Relaxed structures: Pnma TaVO5(100) on P63/mmc K3As(10-10)

3 cells of TaVO5(100) on 2 of K3As(10-10), with [010] along [1-210]; the film is strained by +3.9% and −2.5% in the plane and −0.6% along its normal. The learned potential PET-MAD placed the film on the substrate, for up to three pairs of terminations. DFT then relaxed up to 6 Å on each side of the interface, with the rest of the substrate held and the rest of the film rigid, and the same atoms of each slab alone.

The interface (20 As, 60 K, 120 O, 24 Ta and 24 V atoms), relaxed in r2SCAN+rVV10:
248
Lattice="5.7547 0 0 0 20.34 0 0 0 64" pbc="T T F"
K 2.877 7.632 7.633
K 2.877 17.802 7.633
K 5.749 0.759 9.234
K 5.747 4.322 9.23
K 5.749 10.929 9.234
K 5.747 14.492 9.23
As 5.746 7.625 9.453
As 5.746 17.795 9.453
As 2.869 2.536 10.852
As 2.869 12.706 10.852
K 2.866 5.908 11.016
K 2.871 9.344 11.022
K 2.866 16.078 11.016
K 2.871 19.514 11.022
K 5.75 2.539 12.569
K 5.75 12.709 12.569
K 5.752 7.619 12.722
K 5.752 17.789 12.722
K 2.877 0.833 14.302
K 2.877 4.252 14.302
As 2.877 7.628 14.302
K 2.877 11.003 14.302
K 2.877 14.422 14.302
As 2.877 17.797 14.302
As 0 2.543 15.963
K 0 5.918 15.963
K 0 9.337 15.963
As 0 12.713 15.963
K 0 16.088 15.963
K 0 19.507 15.963
K 2.877 2.543 17.625
K 2.877 7.628 17.625
K 2.877 12.713 17.625
K 2.877 17.797 17.625
K 0 0.833 19.286
K 0 4.252 19.286
As 0 7.628 19.286
K 0 11.003 19.286
K 0 14.422 19.286
As 0 17.797 19.286
As 2.877 2.543 20.947
K 2.877 5.918 20.947
K 2.877 9.337 20.947
As 2.877 12.713 20.947
K 2.877 16.088 20.947
K 2.877 19.507 20.947
K 0 2.543 22.608
K 0 7.628 22.608
K 0 12.713 22.608
K 0 17.797 22.608
K 2.877 0.833 24.27
K 2.877 4.252 24.27
As 2.877 7.628 24.27
K 2.877 11.003 24.27
K 2.877 14.422 24.27
As 2.877 17.797 24.27
As 0 2.543 25.931
K 0 5.918 25.931
K 0 9.337 25.931
As 0 12.713 25.931
K 0 16.088 25.931
K 0 19.507 25.931
K 2.463 7.852 27.485
K 3.086 12.202 27.814
K 2.86 17.882 27.78
K 3.752 4.055 28.312
As 5.193 7.374 28.583
K 0.61 0.918 29.117
As 5.698 17.951 29.119
K 0.324 14.648 29.286
K 0.406 9.969 30.009
K 0.788 5.585 30.636
K 3.673 0.389 31.56
K 3.718 7.755 31.683
O 0.747 0.869 31.931
As 3.603 3.975 31.858
O 0.864 7.925 31.906
As 3.617 11.148 31.925
O 0.664 14.41 31.855
K 3.514 14.409 31.941
K 0.675 17.453 32.325
K 0.729 3.362 32.752
K 0.756 10.645 32.895
V 0.832 7.247 33.437
V 0.77 0.235 33.467
O 5.201 6.22 33.539
V 0.672 14.075 33.508
O 2.272 19.594 33.5
O 2.355 6.454 33.65
O 5.016 19.647 33.576
O 2.079 13.186 33.877
O 4.938 13.337 33.912
Ta 3.657 4.982 34.153
O 0.792 15.654 34.227
Ta 3.602 11.81 34.408
O 0.632 8.581 34.465
O 0.814 1.52 34.605
Ta 3.6 18.8 34.828
O 5.08 3.939 35.009
O 2.138 4.053 34.963
O 2.157 10.76 35.117
O 5.09 10.843 35.106
O 5.001 17.602 35.205
O 2.166 17.678 35.286
Ta 0.779 3.125 35.973
Ta 0.73 9.777 36.047
Ta 0.714 16.505 36.014
O 3.691 6.314 36.07
O 3.625 20.054 36.148
O 3.551 12.98 36.205
O 2.151 15.314 36.65
O 5.045 15.278 36.614
O 2.134 8.544 36.716
O 2.308 2.075 36.81
O 4.994 8.655 36.758
O 5.172 1.92 36.883
V 3.605 7.675 37.032
V 3.59 14.418 37.044
V 3.685 1.179 37.162
O 0.737 4.142 37.584
O 0.739 10.856 37.632
O 0.694 17.553 37.638
O 3.602 0.617 38.757
O 3.602 7.397 38.757
O 3.602 14.177 38.757
V 0.727 4.384 39.331
V 0.727 11.164 39.331
V 0.727 17.944 39.331
O 2.179 5.19 39.698
O 5.042 5.207 39.701
O 2.179 11.97 39.698
O 5.042 11.987 39.701
O 2.179 18.75 39.698
O 5.042 18.767 39.701
O 0.72 2.95 40.247
O 0.72 9.73 40.247
O 0.72 16.51 40.247
Ta 3.6 6.454 40.468
Ta 3.6 13.234 40.468
Ta 3.6 20.013 40.468
O 2.156 0.719 41.156
O 5.037 0.728 41.158
O 2.156 7.499 41.156
O 5.037 7.508 41.158
O 2.156 14.279 41.156
O 5.037 14.288 41.158
Ta 0.722 1.78 41.845
Ta 0.722 8.56 41.845
Ta 0.722 15.34 41.845
O 3.605 5.286 42.071
O 3.605 12.066 42.071
O 3.605 18.846 42.071
O 2.158 3.028 42.612
O 5.043 3.031 42.617
O 2.158 9.808 42.612
O 5.043 9.811 42.617
O 2.158 16.588 42.612
O 5.043 16.591 42.617
V 3.6 3.849 42.984
V 3.6 10.629 42.984
V 3.6 17.409 42.984
O 0.721 0.838 43.556
O 0.721 7.618 43.556
O 0.721 14.398 43.556
O 3.596 4.216 44.67
O 3.596 10.996 44.67
O 3.596 17.776 44.67
V 0.723 0.454 45.237
V 0.723 7.234 45.237
V 0.723 14.014 45.237
O 2.167 6.418 45.599
O 5.033 6.413 45.602
O 2.167 13.198 45.599
O 5.033 13.193 45.602
O 2.167 19.978 45.599
O 5.033 19.973 45.602
O 0.724 1.891 46.151
O 0.724 8.671 46.151
O 0.724 15.451 46.151
Ta 3.602 5.165 46.376
Ta 3.602 11.945 46.376
Ta 3.602 18.725 46.376
O 2.16 4.114 47.059
O 5.034 4.106 47.068
O 2.16 10.894 47.059
O 5.034 10.887 47.068
O 2.16 17.674 47.059
O 5.034 17.666 47.068
Ta 0.726 3.059 47.753
Ta 0.726 9.838 47.753
Ta 0.726 16.619 47.753
O 3.595 6.336 47.974
O 3.595 13.116 47.974
O 3.595 19.896 47.974
O 2.167 1.819 48.522
O 5.057 1.798 48.523
O 2.167 8.598 48.522
O 5.057 8.578 48.523
O 2.167 15.379 48.522
O 5.057 15.358 48.523
V 3.605 0.99 48.889
V 3.605 7.77 48.889
V 3.605 14.55 48.889
O 0.724 4.005 49.462
O 0.724 10.785 49.462
O 0.724 17.565 49.462
O 3.602 0.688 50.593
O 3.602 7.468 50.593
O 3.602 14.248 50.593
V 0.736 4.543 51.07
V 0.736 11.323 51.07
V 0.736 18.103 51.07
O 2.154 5.355 51.381
O 5.094 5.381 51.394
O 2.154 12.135 51.381
O 5.094 12.161 51.394
O 2.154 18.915 51.381
O 5.094 18.941 51.394
O 0.726 3.043 52.029
O 0.726 9.823 52.029
O 0.726 16.603 52.029
Ta 3.604 6.543 52.366
Ta 3.604 13.323 52.366
Ta 3.604 20.103 52.366
O 2.125 0.699 53.097
O 5.071 0.712 53.104
O 2.125 7.479 53.097
O 5.071 7.492 53.104
O 2.125 14.259 53.097
O 5.071 14.272 53.104
Ta 0.728 2.009 53.538
Ta 0.728 8.789 53.538
Ta 0.728 15.569 53.538
O 3.609 5.102 53.643
O 3.609 11.882 53.643
O 3.609 18.662 53.643
O 2.099 2.838 54.607
O 5.118 2.845 54.614
O 2.099 9.618 54.607
O 5.118 9.625 54.614
O 2.099 16.398 54.607
O 5.118 16.405 54.614
V 3.608 3.781 54.815
V 3.608 10.561 54.815
V 3.608 17.341 54.815
O 3.598 4.391 56.264
O 3.598 11.171 56.264
O 3.598 17.951 56.264

The strained slab of Pnma TaVO5(100) alone (120 O, 24 Ta and 24 V atoms), relaxed in r2SCAN+rVV10:
168
Lattice="5.7547 0 0 0 20.34 0 0 0 38.4" pbc="T T F"
O 0.717 0.991 7.035
O 0.717 7.771 7.035
O 0.717 14.551 7.035
V 0.724 0.394 8.487
V 0.724 7.174 8.487
V 0.724 13.954 8.487
O 2.228 6.248 8.706
O 4.98 6.243 8.718
O 2.228 13.028 8.706
O 4.98 13.023 8.718
O 2.228 19.808 8.706
O 4.98 19.802 8.718
O 0.725 1.734 9.641
O 0.725 8.514 9.641
O 0.725 15.294 9.641
Ta 3.598 5.388 9.762
Ta 3.598 12.169 9.762
Ta 3.598 18.948 9.762
O 2.184 4.102 10.219
O 4.999 4.09 10.223
O 2.184 10.882 10.219
O 4.999 10.87 10.223
O 4.999 17.65 10.223
O 2.184 17.662 10.219
Ta 0.72 3.142 10.94
Ta 0.72 9.922 10.94
Ta 0.72 16.702 10.94
O 3.595 6.416 11.278
O 3.595 13.196 11.278
O 3.595 19.976 11.278
O 2.202 1.978 11.91
O 5.015 1.96 11.917
O 5.015 8.74 11.917
O 2.202 8.758 11.91
O 2.202 15.538 11.91
O 5.015 15.52 11.917
V 3.602 1.14 12.233
V 3.602 7.92 12.233
V 3.602 14.7 12.233
O 0.717 4.063 12.723
O 0.717 10.843 12.723
O 0.717 17.623 12.723
O 3.594 0.612 13.847
O 3.594 7.392 13.847
O 3.594 14.172 13.847
V 0.719 4.379 14.421
V 0.719 11.159 14.421
V 0.719 17.939 14.421
O 2.172 5.185 14.788
O 5.034 5.202 14.791
O 2.172 11.965 14.788
O 5.034 11.982 14.791
O 2.172 18.745 14.788
O 5.034 18.762 14.791
O 0.712 2.945 15.337
O 0.712 9.725 15.337
O 0.712 16.505 15.337
Ta 3.592 6.448 15.558
Ta 3.592 13.228 15.558
Ta 3.592 20.008 15.558
O 2.148 0.714 16.246
O 5.029 0.723 16.249
O 2.148 7.494 16.246
O 5.029 7.503 16.249
O 2.148 14.274 16.246
O 5.029 14.283 16.249
Ta 0.715 1.775 16.935
Ta 0.715 8.555 16.935
Ta 0.715 15.335 16.935
O 3.597 5.281 17.161
O 3.597 12.061 17.161
O 3.597 18.84 17.161
O 2.15 3.022 17.702
O 5.035 3.026 17.707
O 2.15 9.803 17.702
O 5.035 9.806 17.707
O 2.15 16.582 17.702
O 5.035 16.586 17.707
V 3.593 3.844 18.074
V 3.593 10.624 18.074
V 3.593 17.404 18.074
O 0.714 0.833 18.646
O 0.714 7.613 18.646
O 0.714 14.393 18.646
O 3.588 4.21 19.76
O 3.588 10.991 19.76
O 3.588 17.77 19.76
V 0.716 0.449 20.327
V 0.716 7.229 20.327
V 0.716 14.009 20.327
O 2.16 6.413 20.689
O 5.025 6.408 20.693
O 2.16 13.193 20.689
O 5.025 13.188 20.693
O 2.16 19.973 20.689
O 5.025 19.968 20.693
O 0.717 1.885 21.241
O 0.717 8.665 21.241
O 0.717 15.446 21.241
Ta 3.595 5.159 21.466
Ta 3.595 11.939 21.466
Ta 3.595 18.719 21.466
O 2.152 4.109 22.149
O 2.152 10.889 22.149
O 2.152 17.669 22.149
O 5.026 4.101 22.158
O 5.026 10.881 22.158
O 5.026 17.661 22.158
Ta 0.718 3.053 22.843
Ta 0.718 9.833 22.843
Ta 0.718 16.613 22.843
O 3.588 6.33 23.065
O 3.588 13.11 23.065
O 3.588 19.89 23.065
O 2.159 1.813 23.612
O 5.05 1.793 23.613
O 2.159 8.593 23.612
O 5.05 8.573 23.613
O 2.159 15.373 23.612
O 5.05 15.353 23.613
V 3.597 0.985 23.979
V 3.597 7.765 23.979
V 3.597 14.545 23.979
O 0.716 3.999 24.552
O 0.716 10.779 24.552
O 0.716 17.559 24.552
O 3.594 0.683 25.683
O 3.594 7.463 25.683
O 3.594 14.243 25.683
V 0.729 4.538 26.16
V 0.729 11.318 26.16
V 0.729 18.098 26.16
O 2.146 5.35 26.471
O 5.087 5.376 26.484
O 2.146 12.13 26.471
O 5.087 12.156 26.484
O 2.146 18.91 26.471
O 5.087 18.936 26.484
O 0.718 3.038 27.119
O 0.718 9.818 27.119
O 0.718 16.598 27.119
Ta 3.596 6.538 27.456
Ta 3.596 13.318 27.456
Ta 3.596 20.098 27.456
O 2.117 0.694 28.187
O 5.064 0.707 28.194
O 2.117 7.474 28.187
O 5.064 7.487 28.194
O 2.117 14.254 28.187
O 5.064 14.267 28.194
Ta 0.72 2.004 28.628
Ta 0.72 8.784 28.628
Ta 0.72 15.564 28.628
O 3.601 5.097 28.733
O 3.601 11.877 28.733
O 3.601 18.657 28.733
O 2.092 2.833 29.697
O 5.11 2.84 29.704
O 2.092 9.613 29.697
O 5.11 9.62 29.704
O 2.092 16.393 29.697
O 5.11 16.4 29.704
V 3.6 3.776 29.905
V 3.6 10.556 29.905
V 3.6 17.336 29.905
O 3.59 4.386 31.354
O 3.59 11.166 31.354
O 3.59 17.946 31.354
